Relaxed surfaces of Na8SiO6 (P63cm)

Miller indices refer to the conventional cell with roughly a = 6.2 Å, c = 12.2 Å. A slab's termination, or an adsorbate's site, needn't be the most stable one. Unless it was free, the lattice is the bulk crystal's, which may come from another functional.

A (0001) slab (16 Na, 12 O and 2 Si atoms), relaxed in r2SCAN with the first 11 atoms held:
30
Lattice="6.1825 0 0 -3.0913 5.3542 0 0 0 25.4318" pbc="T T F"
Si 0 0 10.797
O 1.563 0 11.328
O -0.782 1.354 11.328
O 2.31 4 11.328
Na 3.091 1.785 11.828
Na 0 3.569 11.828
Na 1.794 0 13.604
Na -0.897 1.553 13.604
Na 2.194 3.801 13.604
O 3.091 1.785 14.192
O 0 3.569 14.192
Na 4.208 0 7.375
Na 0.987 1.71 7.375
Na -2.104 3.645 7.375
O 3.091 1.785 8.023
O 0 3.569 8.023
O 0 0 9.092
Na 2.397 0 9.276
Na -1.199 2.076 9.276
Na 1.893 3.278 9.276
O 0 0 15.306
Na 3.753 0 15.465
Na 1.215 2.104 15.465
Na -1.877 3.25 15.465
Si 0 0 17.038
O 4.597 0 17.502
O 0.793 1.373 17.502
O -2.299 3.981 17.502
Na 3.091 1.785 18.027
Na 0 3.569 18.027

A (10-10) slab (32 Na, 24 O and 4 Si atoms), relaxed in r2SCAN:
60
Lattice="6.1825 0 0 0 12.3879 0 0 0 24.3845" pbc="T T F"
Na 1.651 1.064 7.377
Na 4.532 7.258 7.377
Na 2.071 5.301 7.846
O 6.118 5.846 7.777
Na 4.111 11.495 7.846
O 0.064 12.04 7.777
Na 6.034 3.62 7.861
Na 0.148 9.814 7.861
O 2.114 3.07 8.264
O 4.069 9.264 8.264
O 3.049 0.806 9.415
O 3.134 7 9.415
Na 5.466 0.934 9.486
Si 3.001 2.486 9.525
O 4.554 3.047 9.508
Na 0.716 7.127 9.486
Si 3.181 8.68 9.525
O 1.628 9.241 9.508
Na 4.841 5.344 9.569
Na 1.342 11.538 9.569
O 2.279 2.939 10.938
O 3.903 9.133 10.938
Na 2.205 5.225 11.045
Na 3.977 11.419 11.045
Na 6.154 3.487 11.28
O 0.031 5.856 11.309
Na 0.028 9.681 11.28
O 6.152 12.05 11.309
Na 1.831 0.899 11.662
Na 4.352 7.093 11.662
Na 4.922 0.899 12.723
Na 1.261 7.093 12.723
Na 3.063 3.487 13.104
O 3.122 5.856 13.076
Na 3.119 9.681 13.104
O 3.06 12.05 13.076
Na 5.296 5.225 13.339
Na 0.886 11.419 13.339
O 5.371 2.939 13.447
O 0.812 9.133 13.447
Na 1.75 5.344 14.816
Na 4.433 11.538 14.816
Na 2.375 0.934 14.899
Si 6.093 2.486 14.86
O 1.463 3.047 14.876
Na 3.808 7.127 14.899
Si 0.09 8.68 14.86
O 4.72 9.241 14.876
O 6.14 0.806 14.969
O 0.043 7 14.969
O 5.205 3.07 16.121
O 0.978 9.264 16.121
Na 2.943 3.62 16.523
Na 5.162 5.301 16.538
Na 3.239 9.814 16.523
Na 1.02 11.495 16.538
O 3.027 5.846 16.607
O 3.155 12.04 16.607
Na 4.742 1.064 17.008
Na 1.44 7.258 17.008

A (21-30) slab (96 Na, 72 O and 12 Si atoms), relaxed in r2SCAN with the first 74 atoms held:
180
Lattice="12.3879 0 0 0 16.3574 0 0 0 28.1212" pbc="T T F"
Na 3.525 14.021 11.7
O 5.889 14.021 11.7
Na 9.719 14.021 11.7
O 12.083 14.021 11.7
Na 7.131 3.465 11.821
Na 5.301 8.366 11.874
O 3.025 8.192 12.025
O 9.219 16.344 12.049
Na 11.495 16.17 12.199
Na 0.937 4.713 12.253
Na 3.525 10.515 12.374
O 5.889 10.515 12.374
Na 9.719 10.515 12.374
O 12.083 10.515 12.374
Na 5.301 5.315 12.462
O 3.025 5.533 12.537
O 3.025 1.464 12.56
Na 7.131 15.688 12.616
Na 7.131 12.393 12.685
Na 5.301 1.507 12.787
O 0.815 7.01 13.049
Si 2.494 7.01 13.049
O 7.009 7.01 13.049
Si 8.688 7.01 13.049
Na 11.495 12.513 13.311
Na 0.937 1.628 13.412
O 9.219 12.557 13.537
Na 0.937 14.69 13.481
O 9.219 8.488 13.561
Na 11.495 8.705 13.636
Na 3.525 3.505 13.723
O 5.889 3.505 13.723
Na 9.719 3.505 13.723
O 12.083 3.505 13.723
Na 7.131 9.307 13.844
Na 5.301 14.208 13.898
O 3.025 14.034 14.049
O 9.219 5.828 14.072
Na 11.495 5.654 14.223
Na 0.937 10.555 14.277
Na 3.525 0 14.398
O 5.889 0 14.398
Na 9.719 0 14.398
O 12.083 0 14.398
Na 5.301 11.157 14.485
Na 7.131 5.173 14.64
O 3.025 7.306 14.584
O 3.025 11.375 14.561
Na 7.131 1.877 14.709
Na 5.301 7.349 14.81
O 0.815 12.852 15.072
Si 2.494 12.852 15.072
O 7.009 12.852 15.072
Si 8.688 12.852 15.072
Na 11.495 1.998 15.335
Na 0.937 7.47 15.436
Na 0.937 4.174 15.505
O 9.219 2.041 15.561
O 9.219 14.33 15.584
Na 3.525 9.347 15.747
O 5.889 9.347 15.747
Na 9.719 9.347 15.747
O 12.083 9.347 15.747
Na 11.495 14.547 15.66
Na 5.301 3.693 15.922
Na 7.131 15.149 15.868
O 3.025 3.519 16.073
O 9.219 11.67 16.096
Na 11.495 11.496 16.247
Na 0.937 0.04 16.3
Na 3.525 5.842 16.422
O 5.889 5.842 16.422
Na 9.719 5.842 16.422
O 12.083 5.842 16.422
Na 1.122 13.349 7.417
Na 10.138 13.416 7.426
O 9.435 11.255 7.691
Na 5.503 13.161 7.778
Na 1.045 9.661 8.134
O 11.957 14.687 8.053
O 3.218 12.966 8.198
Na 5.513 9.967 8.324
O 5.878 15.26 8.399
Na 7.43 0.378 8.487
Na 10.007 9.146 8.496
Na 3.664 15.194 8.479
Na 10.872 0.062 8.633
O 3.206 10.283 8.575
Na 5.535 6.142 8.707
Na 0.07 6.242 8.787
O 7.013 11.641 9.019
Si 8.689 11.624 9.096
O 0.986 11.707 9.09
Si 2.658 11.737 9.134
O 12.099 8.332 9.331
O 9.227 1.053 9.542
Na 0.905 2.901 9.473
O 5.788 8.109 9.603
O 9.211 13.108 9.598
Na 11.515 13.221 9.665
Na 5.36 2.501 9.773
Na 7.189 14.008 9.791
Na 3.59 8.531 9.853
O 3.043 2.34 10.024
Na 0.855 15.261 10.055
O 12.095 4.644 10.234
Na 11.506 10.444 10.182
O 9.176 10.477 10.185
O 5.776 4.659 10.288
Na 5.333 15.855 10.499
O 3.006 16.026 10.528
Na 3.532 4.428 10.641
Na 9.815 4.578 10.588
Na 7.15 9.734 10.588
Na 7.16 6.572 10.668
O 3.098 11.954 10.701
Na 5.36 12.027 10.738
Si 2.498 1.148 11.03
O 0.823 1.175 11.02
O 6.998 1.201 11.04
Si 8.685 1.212 11.067
Na 11.387 6.894 11.106
Na 0.937 8.85 11.376
O 9.208 6.619 11.535
Na 1.005 12.173 11.458
Na 11.497 2.731 11.593
O 9.197 2.661 11.682
O 3.003 0.844 16.44
Na 5.303 0.774 16.528
O 3.014 13.243 16.586
Na 7.199 7.69 16.664
Na 7.131 11.013 16.745
Na 5.193 12.969 17.016
O 0.804 2.304 17.081
Si 2.491 2.293 17.054
O 7.017 2.33 17.101
Si 8.692 2.357 17.091
Na 11.554 7.835 17.384
O 9.292 7.909 17.42
Na 0.956 10.129 17.534
Na 0.966 13.291 17.453
Na 3.621 15.285 17.534
Na 9.726 15.435 17.481
O 9.2 3.837 17.593
Na 11.527 4.008 17.622
O 11.97 15.203 17.833
O 2.983 9.386 17.936
Na 5.312 9.418 17.939
O 5.901 15.219 17.887
O 9.237 1.165 18.097
Na 7.049 4.602 18.066
Na 11.554 1.004 18.348
Na 0.995 5.855 18.33
Na 9.784 11.332 18.268
Na 5.321 6.642 18.456
O 3.017 6.755 18.523
O 11.982 11.754 18.518
Na 7.099 0.605 18.648
O 3.033 2.452 18.579
O 5.905 11.53 18.79
Si 8.852 8.125 18.987
Si 2.495 8.239 19.026
O 7.18 8.156 19.031
O 0.819 8.222 19.102
Na 6.264 13.62 19.334
Na 11.729 13.721 19.415
Na 4.678 3.444 19.488
O 9.4 9.58 19.546
Na 1.236 3.127 19.634
Na 9.858 4.668 19.643
Na 3.813 10.716 19.625
O 12.072 4.602 19.722
Na 11.707 9.896 19.797
O 9.412 6.897 19.923
Na 7.239 10.201 19.987
O 5.763 5.176 20.068
Na 11.697 6.701 20.343
O 3.242 8.607 20.431
Na 3.944 6.447 20.696
Na 7.316 6.514 20.704

A (11-20) slab (64 Na, 48 O and 8 Si atoms), relaxed in r2SCAN with the first 44 atoms held:
120
Lattice="10.7084 0 0 0 12.3879 0 0 0 27.2206" pbc="T T F"
Na 0 0.937 11.404
O 5.354 0.815 12.065
Si 5.354 2.494 12.065
Na 1.785 3.525 12.065
Na 8.924 3.525 12.065
O 1.785 5.889 12.065
O 8.924 5.889 12.065
O 5.354 7.009 12.065
Si 5.354 8.688 12.065
Na 1.785 9.719 12.065
Na 8.924 9.719 12.065
O 1.785 12.083 12.065
O 8.924 12.083 12.065
Na 0 7.131 12.725
O 4 9.219 12.846
O 6.708 9.219 12.846
Na 3.801 11.495 12.962
Na 6.908 11.495 12.962
Na 3.249 7.131 13.28
Na 7.459 7.131 13.28
Na 0 11.495 13.362
O 5.354 3.025 13.628
O 0 9.219 13.593
Na 2.105 0.937 13.941
Na 8.603 0.937 13.941
Na 5.354 5.301 13.858
Na 1.553 5.301 14.259
Na 9.155 5.301 14.259
O 1.354 3.025 14.374
O 9.354 3.025 14.374
Na 5.354 0.937 14.496
O 0 0.815 15.156
Si 0 2.494 15.156
Na 3.569 3.525 15.156
Na 7.139 3.525 15.156
O 3.569 5.889 15.156
O 7.139 5.889 15.156
O 0 7.009 15.156
Si 0 8.688 15.156
Na 3.569 9.719 15.156
Na 7.139 9.719 15.156
O 3.569 12.083 15.156
O 7.139 12.083 15.156
Na 5.354 7.131 15.816
Na 5.354 5.567 7.619
Na 5.354 12.337 7.712
Na 1.922 0.909 7.776
Na 8.786 0.909 7.776
Na 1.588 5.501 7.926
Na 9.12 5.501 7.926
O 0 9.921 7.991
O 1.356 3.153 8.269
O 9.352 3.153 8.269
O 0 7.109 8.814
O 3.506 12.064 8.842
O 7.202 12.064 8.842
O 3.61 5.798 8.908
O 7.098 5.798 8.908
O 0 0.949 9.012
Si 0 2.616 9.035
Si 0 8.784 9.132
Na 3.297 3.58 9.222
Na 7.411 3.58 9.222
Na 3.386 9.771 9.215
Na 7.322 9.771 9.215
Na 1.336 11.372 9.596
Na 9.372 11.372 9.596
Na 5.354 7.11 9.678
O 1.375 9.068 10.033
O 9.333 9.068 10.033
Na 2.1 7.039 10.127
Na 8.608 7.039 10.127
Na 5.354 11.609 10.26
O 5.354 9.232 10.488
O 0 3.086 10.617
Na 3.196 0.894 10.781
Na 7.512 0.894 10.781
Na 0 5.334 10.757
Na 3.821 5.313 11.227
Na 6.887 5.313 11.227
O 3.994 3.02 11.286
O 6.714 3.02 11.286
O 1.36 9.214 15.934
O 9.349 9.214 15.934
Na 1.533 11.507 15.994
Na 9.175 11.507 15.994
Na 2.158 7.088 16.44
Na 8.55 7.088 16.44
Na 5.354 11.528 16.464
O 5.354 9.28 16.604
O 0 3.038 16.733
Na 0 5.415 16.96
Na 3.254 0.845 17.094
Na 7.454 0.845 17.094
O 3.979 2.874 17.188
O 6.729 2.874 17.188
Na 0 0.916 17.542
Na 4.018 5.178 17.624
Na 6.69 5.178 17.624
Na 1.968 3.577 18.006
Na 8.74 3.577 18.006
Na 2.057 9.774 17.999
Na 8.651 9.774 17.999
Si 5.354 2.59 18.088
O 5.354 7.143 18.209
Si 5.354 8.81 18.185
O 1.744 11.992 18.313
O 8.965 11.992 18.313
O 5.354 0.915 18.406
O 1.848 5.87 18.378
O 8.861 5.87 18.378
O 3.998 9.347 18.951
O 6.71 9.347 18.951
O 5.354 3.727 19.23
Na 3.766 11.695 19.295
Na 6.942 11.695 19.295
Na 3.432 7.103 19.444
Na 7.277 7.103 19.444
Na 0 6.143 19.509
Na 0 11.761 19.601
